Relaxed structures from a DFT study of In on Ga's site at the threading edge (a-type) dislocation in GaN (P63mc)

They can include metastable forms and reference structures, such as a clean host or a free molecule. Learned potentials proposed many of the starting structures, and made any amorphous part.

The defect in the dipole's cell (Ga339InN340, charge -1, net moment 1 μB), relaxed in r2SCAN:
680
Lattice="27.1054 0 -0.0001 1.511 27.6512 -0.0001 0 0 10.3674" pbc="T T T"
Ga 16.184 1.615 0.001
Ga 22.864 1.606 0.001
Ga 12.815 1.775 0.001
Ga 26.253 1.762 0.002
Ga 2.559 1.946 0.002
Ga 9.423 1.956 0.002
Ga 5.995 2.132 0
Ga 17.882 4.289 -0.001
Ga 21.162 4.278 -0.001
Ga 4.123 4.742 0.004
Ga 7.865 4.759 0.004
Ga 19.522 7.012 -0.001
Ga 16.335 7.073 -0.001
Ga 10.043 7.403 -0.001
Ga 17.975 9.806 0.001
Ga 21.074 9.773 0.001
Ga 14.909 9.938 0.002
Ga 24.164 9.851 0.002
Ga 27.196 10.042 0.003
Ga 11.895 10.13 0.003
Ga 8.969 10.416 -0.001
Ga 16.49 12.681 0
Ga 25.594 12.755 0
Ga 13.5 12.893 0.001
Ga 1.445 13.055 0
Ga 10.526 13.122 0.003
Ga 4.452 13.265 0.002
Ga 7.514 13.285 0.003
Ga 12.075 15.86 0.003
Ga 2.9 15.971 0.003
Ga 9.045 16.012 0.006
Ga 5.97 16.054 0.005
Ga 13.673 18.605 0.002
Ga 1.295 18.684 0.002
Ga 10.61 18.747 0.006
Ga 4.389 18.796 0.005
Ga 7.506 18.816 0.006
Ga 15.415 21.311 0.01
Ga 26.656 21.36 0.01
Ga 2.716 21.5 0.004
Ga 9.099 21.549 0.005
Ga 12.274 21.458 0.004
Ga 5.908 21.565 0.005
Ga 17.45 23.904 0.004
Ga 24.623 23.927 0.005
Ga 14.098 24.1 0.003
Ga 27.993 24.126 0.003
Ga 10.789 24.242 0.003
Ga 4.215 24.259 0.003
Ga 7.506 24.297 0.003
Ga 15.927 26.671 0.002
Ga 26.154 26.678 0.003
Ga 2.455 26.859 0.003
Ga 12.541 26.853 0.003
Ga 5.839 27.007 0.002
Ga 9.171 27.005 0.002
N 17.977 9.812 1.946
N 21.077 9.777 1.945
N 24.17 9.856 1.945
N 14.905 9.95 1.949
N 11.877 10.143 1.948
N 27.212 10.052 1.945
N 3.036 10.376 1.927
N 8.942 10.418 1.928
N 5.988 10.651 1.905
N 19.525 12.556 1.933
N 22.573 12.579 1.933
N 16.5 12.698 1.942
N 25.584 12.77 1.94
N 13.507 12.912 1.946
N 1.437 13.065 1.939
N 10.531 13.134 1.942
N 4.439 13.292 1.933
N 7.526 13.313 1.934
N 21.036 15.288 1.905
N 18.04 15.419 1.93
N 24.028 15.465 1.93
N 15.077 15.679 1.942
N 26.979 15.779 1.939
N 12.082 15.877 1.946
N 2.89 15.989 1.942
N 9.056 16.03 1.945
N 5.971 16.068 1.944
N 19.569 18.096 1.899
N 22.489 18.116 1.9
N 16.677 18.435 1.928
N 25.378 18.496 1.928
N 13.669 18.622 1.946
N 1.299 18.697 1.945
N 4.391 18.803 1.949
N 10.614 18.759 1.95
N 18.528 21.153 1.938
N 23.526 21.179 1.942
N 19.521 1.526 1.964
N 16.189 1.586 1.967
N 22.86 1.574 1.967
N 26.256 1.733 1.966
N 12.813 1.752 1.967
N 2.564 1.921 1.969
N 9.418 1.935 1.97
N 5.995 2.099 1.976
N 17.882 4.275 1.961
N 21.164 4.261 1.961
N 24.473 4.336 1.963
N 14.586 4.371 1.963
N 0.732 4.5 1.966
N 11.241 4.539 1.967
N 4.169 4.714 1.975
N 7.817 4.733 1.976
N 19.524 7.006 1.955
N 22.732 7.029 1.955
N 16.323 7.071 1.956
N 25.955 7.144 1.956
N 13.12 7.211 1.958
N 2.093 7.362 1.955
N 9.892 7.415 1.957
N 5.212 7.799 1.955
N 6.78 7.809 1.956
N 7.509 18.823 1.95
N 15.439 21.309 1.963
N 26.631 21.353 1.963
N 2.708 21.494 1.957
N 9.103 21.546 1.957
N 12.285 21.457 1.957
N 5.907 21.56 1.957
N 17.481 23.888 1.973
N 24.59 23.906 1.973
N 14.108 24.076 1.964
N 27.985 24.097 1.964
N 4.213 24.237 1.963
N 10.793 24.224 1.963
N 7.507 24.281 1.963
N 19.347 26.452 1.973
N 22.717 26.452 1.973
N 15.927 26.643 1.967
N 26.155 26.644 1.967
N 2.455 26.828 1.966
N 12.542 26.827 1.966
N 5.835 26.981 1.969
N 9.175 26.981 1.969
N 21.031 23.607 2.112
Ga 19.907 19.942 2.408
Ga 22.15 19.962 2.404
Ga 17.849 0.664 2.591
Ga 21.193 0.663 2.591
Ga 14.467 0.828 2.595
Ga 24.59 0.827 2.595
Ga 0.893 1.01 2.597
Ga 11.08 1.012 2.596
Ga 4.31 1.182 2.594
Ga 7.678 1.183 2.594
Ga 16.217 3.434 2.593
Ga 19.52 3.373 2.593
Ga 22.83 3.42 2.593
Ga 12.88 3.591 2.595
Ga 26.186 3.569 2.595
Ga 2.484 3.759 2.6
Ga 9.498 3.776 2.599
Ga 5.995 3.975 2.6
Ga 17.909 6.119 2.594
Ga 21.134 6.104 2.593
Ga 14.687 6.215 2.594
Ga 24.373 6.177 2.593
Ga 0.528 6.335 2.594
Ga 11.449 6.379 2.594
Ga 3.818 6.536 2.596
Ga 8.175 6.557 2.597
Ga 19.52 8.847 2.595
Ga 16.402 8.914 2.596
Ga 22.649 8.868 2.595
Ga 25.756 8.981 2.597
Ga 13.324 9.056 2.598
Ga 1.7 9.188 2.6
Ga 10.291 9.247 2.6
Ga 4.611 9.555 2.594
Ga 7.378 9.572 2.594
Ga 17.98 11.648 2.593
Ga 21.057 11.609 2.591
Ga 24.13 11.691 2.593
Ga 14.944 11.796 2.596
Ga 27.152 11.896 2.594
Ga 11.946 11.996 2.595
Ga 3.007 12.198 2.595
Ga 8.973 12.24 2.596
Ga 5.988 12.407 2.596
Ga 19.513 14.38 2.582
Ga 22.573 14.402 2.582
Ga 16.496 14.536 2.591
Ga 25.584 14.606 2.59
Ga 13.522 14.763 2.592
Ga 1.439 14.898 2.593
Ga 10.528 14.967 2.596
Ga 4.447 15.097 2.598
Ga 7.507 15.118 2.598
Ga 21.037 17.092 2.554
Ga 18.051 17.249 2.571
Ga 24.018 17.295 2.573
Ga 15.123 17.531 2.586
Ga 26.943 17.62 2.587
Ga 12.107 17.716 2.595
Ga 2.868 17.812 2.596
Ga 5.954 17.889 2.597
Ga 9.049 17.854 2.597
Ga 16.939 20.256 2.589
Ga 25.125 20.309 2.592
Ga 1.15 20.52 2.597
Ga 13.824 20.453 2.596
Ga 4.323 20.63 2.596
Ga 10.674 20.589 2.596
Ga 7.503 20.651 2.596
Ga 19.126 22.893 2.615
Ga 22.939 22.914 2.617
Ga 15.733 23.123 2.588
Ga 26.347 23.162 2.589
Ga 2.58 23.32 2.592
Ga 12.415 23.286 2.592
Ga 5.87 23.392 2.593
Ga 9.138 23.379 2.593
Ga 21.032 25.525 2.609
Ga 17.589 25.716 2.591
Ga 24.483 25.73 2.591
Ga 14.194 25.904 2.594
Ga 27.898 25.922 2.595
Ga 4.175 26.074 2.594
Ga 7.506 26.122 2.594
Ga 10.83 26.062 2.594
N 17.912 6.123 4.547
N 21.128 6.11 4.547
N 14.71 6.216 4.547
N 24.349 6.182 4.546
N 0.448 6.327 4.543
N 11.533 6.366 4.544
N 3.562 6.495 4.524
N 8.438 6.514 4.525
N 19.516 8.839 4.539
N 16.403 8.903 4.54
N 22.643 8.861 4.538
N 13.341 9.04 4.54
N 25.741 8.969 4.537
N 1.662 9.168 4.535
N 10.332 9.223 4.537
N 4.539 9.54 4.506
N 7.453 9.556 4.506
N 17.968 11.628 4.532
N 21.056 11.592 4.53
N 24.14 11.672 4.531
N 14.937 11.779 4.537
N 27.158 11.88 4.535
N 11.941 11.975 4.539
N 3.004 12.192 4.526
N 8.978 12.233 4.528
N 5.989 12.37 4.516
N 19.499 14.346 4.514
N 22.589 14.368 4.514
N 16.489 14.523 4.529
N 25.593 14.595 4.529
N 13.513 14.742 4.537
N 1.447 14.886 4.532
N 10.52 14.954 4.537
N 4.455 15.08 4.531
N 7.5 15.101 4.533
N 21.04 17.008 4.471
N 18.076 17.243 4.503
N 23.996 17.291 4.506
N 15.137 17.513 4.534
N 26.93 17.608 4.532
N 12.111 17.704 4.541
N 2.864 17.803 4.539
N 9.045 17.845 4.541
N 5.951 17.882 4.54
N 20.242 19.861 4.486
N 21.815 19.875 4.486
N 17.102 20.245 4.543
N 24.964 20.301 4.545
N 4.306 20.633 4.549
N 7.501 20.654 4.549
N 17.844 0.695 4.559
N 21.199 0.696 4.559
N 14.466 0.854 4.558
N 24.59 0.856 4.558
N 0.892 1.038 4.56
N 11.081 1.036 4.56
N 4.315 1.214 4.565
N 7.673 1.213 4.565
N 19.519 3.392 4.555
N 22.83 3.442 4.554
N 16.217 3.453 4.555
N 12.887 3.606 4.556
N 26.179 3.589 4.555
N 2.472 3.773 4.563
N 9.511 3.786 4.564
N 5.996 4.035 4.576
N 13.879 20.448 4.552
N 28.202 20.519 4.551
N 10.689 20.588 4.55
N 19.183 22.937 4.582
N 22.884 22.958 4.584
N 15.757 23.133 4.555
N 26.323 23.176 4.554
N 2.571 23.335 4.555
N 12.422 23.297 4.555
N 5.867 23.405 4.554
N 9.138 23.39 4.554
N 21.032 25.58 4.589
N 17.592 25.741 4.559
N 24.479 25.759 4.559
N 14.196 25.926 4.559
N 27.894 25.948 4.558
N 4.177 26.1 4.559
N 7.505 26.142 4.558
N 10.826 26.085 4.559
Ga 4.885 7.717 5.09
Ga 7.11 7.732 5.091
Ga 19.652 18.102 5.14
Ga 22.409 18.124 5.147
Ga 19.521 1.546 5.184
Ga 16.188 1.609 5.184
Ga 22.861 1.601 5.184
Ga 12.818 1.771 5.185
Ga 26.25 1.758 5.186
Ga 2.557 1.942 5.186
Ga 9.425 1.953 5.186
Ga 5.995 2.129 5.183
Ga 17.883 4.288 5.183
Ga 21.162 4.277 5.183
Ga 14.593 4.385 5.182
Ga 24.465 4.354 5.182
Ga 0.71 4.513 5.181
Ga 11.263 4.548 5.18
Ga 4.122 4.741 5.187
Ga 7.866 4.758 5.188
Ga 19.522 7.012 5.183
Ga 22.718 7.035 5.183
Ga 16.335 7.074 5.183
Ga 25.909 7.148 5.181
Ga 13.168 7.21 5.181
Ga 1.945 7.355 5.183
Ga 10.043 7.403 5.183
Ga 17.974 9.807 5.185
Ga 21.074 9.774 5.184
Ga 14.912 9.944 5.186
Ga 24.164 9.852 5.186
Ga 27.193 10.047 5.186
Ga 11.896 10.131 5.187
Ga 3.011 10.377 5.183
Ga 8.969 10.417 5.183
Ga 5.99 10.576 5.172
Ga 19.519 12.547 5.182
Ga 22.579 12.569 5.182
Ga 16.497 12.694 5.183
Ga 25.586 12.768 5.183
Ga 13.502 12.896 5.185
Ga 1.442 13.059 5.184
Ga 10.527 13.124 5.187
Ga 4.451 13.266 5.186
Ga 7.514 13.286 5.187
Ga 21.038 15.262 5.174
Ga 18.054 15.426 5.175
Ga 24.016 15.473 5.175
Ga 15.078 15.664 5.183
Ga 26.98 15.769 5.183
Ga 12.08 15.862 5.188
Ga 2.895 15.973 5.188
Ga 9.046 16.014 5.19
Ga 5.969 16.055 5.189
Ga 16.73 18.412 5.186
Ga 25.33 18.476 5.188
Ga 13.696 18.603 5.189
Ga 1.275 18.682 5.189
Ga 10.62 18.746 5.19
Ga 4.38 18.796 5.19
Ga 7.506 18.816 5.19
Ga 18.847 21.088 5.164
Ga 23.209 21.111 5.167
Ga 15.557 21.286 5.178
Ga 26.517 21.335 5.178
Ga 2.668 21.493 5.186
Ga 9.112 21.546 5.188
Ga 12.324 21.451 5.186
Ga 5.896 21.562 5.187
Ga 21.032 23.688 5.201
Ga 17.504 23.891 5.184
Ga 24.568 23.912 5.185
Ga 14.128 24.081 5.185
Ga 27.964 24.106 5.185
Ga 10.8 24.234 5.186
Ga 4.205 24.25 5.186
Ga 7.506 24.292 5.186
Ga 19.338 26.487 5.185
Ga 22.727 26.49 5.186
Ga 15.934 26.661 5.187
Ga 26.147 26.667 5.187
Ga 12.547 26.845 5.186
Ga 2.449 26.85 5.187
Ga 5.837 27.002 5.186
Ga 9.173 27 5.185
N 19.588 18.091 7.048
N 19.521 1.524 7.15
N 16.188 1.588 7.15
N 22.862 1.576 7.149
N 26.256 1.733 7.15
N 17.882 4.275 7.145
N 21.164 4.261 7.145
N 24.473 4.337 7.146
N 14.585 4.372 7.147
N 0.732 4.5 7.149
N 19.524 7.006 7.138
N 22.733 7.029 7.139
N 16.323 7.071 7.14
N 25.955 7.145 7.14
N 13.12 7.212 7.142
N 2.093 7.363 7.138
N 9.892 7.415 7.14
N 5.212 7.799 7.138
N 6.78 7.809 7.139
N 17.976 9.812 7.13
N 21.077 9.776 7.128
N 24.17 9.856 7.129
N 14.906 9.951 7.132
N 11.877 10.144 7.132
N 27.211 10.053 7.128
N 3.035 10.377 7.111
N 8.942 10.419 7.112
N 5.988 10.651 7.088
N 19.524 12.555 7.117
N 22.574 12.577 7.117
N 16.502 12.7 7.123
N 25.582 12.774 7.122
N 13.507 12.913 7.13
N 1.437 13.066 7.123
N 10.532 13.134 7.126
N 4.438 13.293 7.117
N 7.526 13.314 7.118
N 21.036 15.279 7.095
N 18.046 15.425 7.105
N 24.02 15.473 7.106
N 15.079 15.681 7.126
N 26.976 15.781 7.123
N 12.084 15.878 7.129
N 2.888 15.989 7.126
N 9.056 16.03 7.128
N 5.971 16.068 7.127
N 22.467 18.12 7.056
N 16.69 18.434 7.122
N 25.365 18.494 7.122
N 13.676 18.62 7.13
N 1.292 18.696 7.128
N 4.388 18.803 7.132
N 7.509 18.823 7.134
N 10.617 18.758 7.133
N 18.607 21.121 7.075
N 23.443 21.143 7.08
N 15.464 21.307 7.121
N 26.606 21.351 7.121
N 2.699 21.492 7.135
N 9.106 21.545 7.138
N 12.293 21.456 7.135
N 5.905 21.559 7.138
N 17.468 23.885 7.143
N 24.604 23.902 7.142
N 14.107 24.073 7.144
N 27.985 24.094 7.144
N 4.212 24.236 7.145
N 10.794 24.223 7.146
N 7.507 24.28 7.146
N 2.455 26.827 7.149
N 12.542 26.826 7.149
N 12.813 1.751 7.15
N 2.564 1.92 7.153
N 9.418 1.934 7.153
N 5.995 2.098 7.16
N 11.241 4.539 7.15
N 4.169 4.714 7.158
N 7.817 4.733 7.159
N 21.031 23.624 7.199
N 19.335 26.459 7.152
N 22.73 26.459 7.152
N 15.927 26.641 7.151
N 26.155 26.642 7.15
N 5.835 26.981 7.152
N 9.175 26.981 7.152
Ga 21.036 17.076 7.747
Ga 17.845 0.667 7.778
Ga 21.198 0.666 7.778
Ga 14.467 0.828 7.778
Ga 24.591 0.826 7.778
Ga 0.893 1.01 7.779
Ga 11.08 1.012 7.779
Ga 4.31 1.181 7.777
Ga 7.678 1.183 7.777
Ga 16.216 3.435 7.777
Ga 19.52 3.373 7.777
Ga 22.831 3.421 7.777
Ga 12.88 3.591 7.778
Ga 26.187 3.569 7.778
Ga 2.484 3.759 7.783
Ga 9.497 3.776 7.783
Ga 5.995 3.975 7.783
Ga 17.909 6.119 7.777
Ga 21.134 6.104 7.777
Ga 14.686 6.216 7.778
Ga 24.373 6.177 7.777
Ga 0.528 6.335 7.777
Ga 11.449 6.38 7.777
Ga 3.818 6.536 7.779
Ga 8.175 6.558 7.78
Ga 19.52 8.847 7.778
Ga 16.402 8.914 7.78
Ga 22.649 8.868 7.778
Ga 25.756 8.982 7.781
Ga 13.324 9.056 7.781
Ga 1.699 9.189 7.783
Ga 10.291 9.248 7.784
Ga 4.61 9.556 7.777
Ga 7.378 9.572 7.777
Ga 17.979 11.647 7.777
Ga 21.057 11.608 7.775
Ga 24.131 11.691 7.777
Ga 14.945 11.797 7.778
Ga 27.15 11.897 7.777
Ga 11.946 11.997 7.779
Ga 3.006 12.199 7.779
Ga 8.973 12.24 7.78
Ga 5.987 12.407 7.78
Ga 19.509 14.375 7.769
Ga 22.577 14.397 7.77
Ga 16.5 14.538 7.773
Ga 25.579 14.61 7.773
Ga 13.524 14.764 7.777
Ga 1.437 14.899 7.778
Ga 10.528 14.968 7.78
Ga 4.446 15.098 7.781
Ga 7.507 15.119 7.782
Ga 18.064 17.248 7.774
Ga 24.004 17.294 7.776
Ga 15.127 17.53 7.778
Ga 26.939 17.619 7.779
Ga 12.11 17.717 7.779
Ga 2.865 17.813 7.781
Ga 5.953 17.889 7.781
Ga 9.05 17.854 7.781
Ga 19.812 19.847 7.827
Ga 22.239 19.874 7.847
Ga 16.949 20.261 7.779
Ga 25.113 20.315 7.777
Ga 1.14 20.521 7.771
Ga 13.834 20.455 7.77
Ga 4.319 20.63 7.775
Ga 10.678 20.589 7.775
Ga 7.503 20.652 7.777
Ga 19.084 22.879 7.758
Ga 22.982 22.902 7.759
Ga 15.723 23.12 7.773
Ga 26.356 23.159 7.774
Ga 2.582 23.318 7.774
Ga 12.413 23.285 7.774
Ga 5.87 23.391 7.776
Ga 9.137 23.378 7.776
Ga 21.032 25.55 7.762
Ga 17.585 25.713 7.777
Ga 24.487 25.727 7.778
Ga 14.192 25.903 7.776
Ga 27.899 25.921 7.776
Ga 4.175 26.073 7.776
Ga 7.506 26.121 7.776
Ga 10.829 26.062 7.776
N 19.584 19.77 9.635
N 17.836 0.708 9.745
N 21.206 0.709 9.745
N 14.462 0.861 9.741
N 24.594 0.865 9.741
N 0.895 1.045 9.743
N 11.077 1.042 9.743
N 4.316 1.218 9.748
N 7.672 1.217 9.748
N 19.519 3.395 9.738
N 22.832 3.446 9.738
N 16.215 3.457 9.738
N 12.886 3.609 9.739
N 26.18 3.592 9.739
N 2.473 3.776 9.746
N 9.51 3.789 9.747
N 17.912 6.124 9.731
N 21.128 6.111 9.73
N 14.709 6.217 9.73
N 24.349 6.183 9.729
N 0.449 6.327 9.727
N 11.532 6.367 9.728
N 3.563 6.495 9.708
N 8.437 6.515 9.709
N 19.516 8.838 9.723
N 16.403 8.902 9.723
N 22.643 8.86 9.722
N 13.338 9.037 9.723
N 25.742 8.968 9.721
N 1.665 9.165 9.718
N 10.332 9.223 9.72
N 4.54 9.539 9.689
N 7.453 9.555 9.69
N 17.968 11.626 9.716
N 21.056 11.59 9.713
N 24.14 11.669 9.715
N 14.93 11.769 9.719
N 27.165 11.871 9.717
N 11.938 11.972 9.722
N 3.007 12.189 9.71
N 8.977 12.231 9.712
N 5.99 12.369 9.699
N 19.499 14.345 9.7
N 22.589 14.368 9.7
N 16.471 14.498 9.71
N 25.611 14.571 9.71
N 13.504 14.736 9.721
N 1.456 14.88 9.716
N 10.516 14.951 9.72
N 4.458 15.077 9.715
N 7.5 15.098 9.716
N 21.038 17.038 9.663
N 18.02 17.182 9.694
N 24.049 17.231 9.696
N 15.103 17.5 9.719
N 26.963 17.595 9.717
N 12.094 17.699 9.724
N 2.88 17.798 9.722
N 9.04 17.841 9.724
N 5.956 17.879 9.723
N 22.454 19.812 9.66
N 16.841 20.26 9.72
N 25.224 20.318 9.717
N 1.186 20.522 9.725
N 13.787 20.45 9.726
N 4.334 20.632 9.729
N 10.659 20.587 9.73
N 7.501 20.653 9.73
N 18.999 22.882 9.707
N 23.072 22.911 9.707
N 15.701 23.151 9.742
N 26.379 23.195 9.742
N 2.592 23.343 9.738
N 12.401 23.305 9.739
N 5.872 23.408 9.737
N 9.133 23.393 9.737
N 21.033 25.658 9.719
N 17.582 25.752 9.745
N 24.491 25.772 9.745
N 14.185 25.94 9.741
N 27.906 25.963 9.74
N 4.181 26.106 9.742
N 7.505 26.146 9.741
N 10.822 26.091 9.742
N 5.996 4.037 9.759
Ga 4.885 7.717 10.274
Ga 7.111 7.732 10.275
Ga 19.595 18.083 10.346
Ga 22.463 18.115 10.347
Ga 16.699 18.414 10.347
Ga 25.359 18.477 10.349
In 21.032 23.539 10.314
Ga 19.521 1.548 10.365
Ga 14.592 4.386 10.366
Ga 24.466 4.356 10.366
Ga 0.711 4.514 10.364
Ga 11.262 4.549 10.364
Ga 22.719 7.035 10.366
Ga 25.91 7.147 10.365
Ga 13.166 7.209 10.365
Ga 1.946 7.354 10.366
Ga 3.012 10.375 10.366
Ga 5.99 10.575 10.355
Ga 19.52 12.546 10.366
Ga 22.577 12.569 10.366
Ga 21.038 15.278 10.35
Ga 18.031 15.397 10.363
Ga 24.038 15.446 10.364
Ga 15.071 15.658 10.364
Ga 26.987 15.763 10.364
Ga 18.548 21.078 10.352
Ga 23.516 21.109 10.356
Ga 19.342 26.496 10.364
Ga 22.724 26.499 10.364
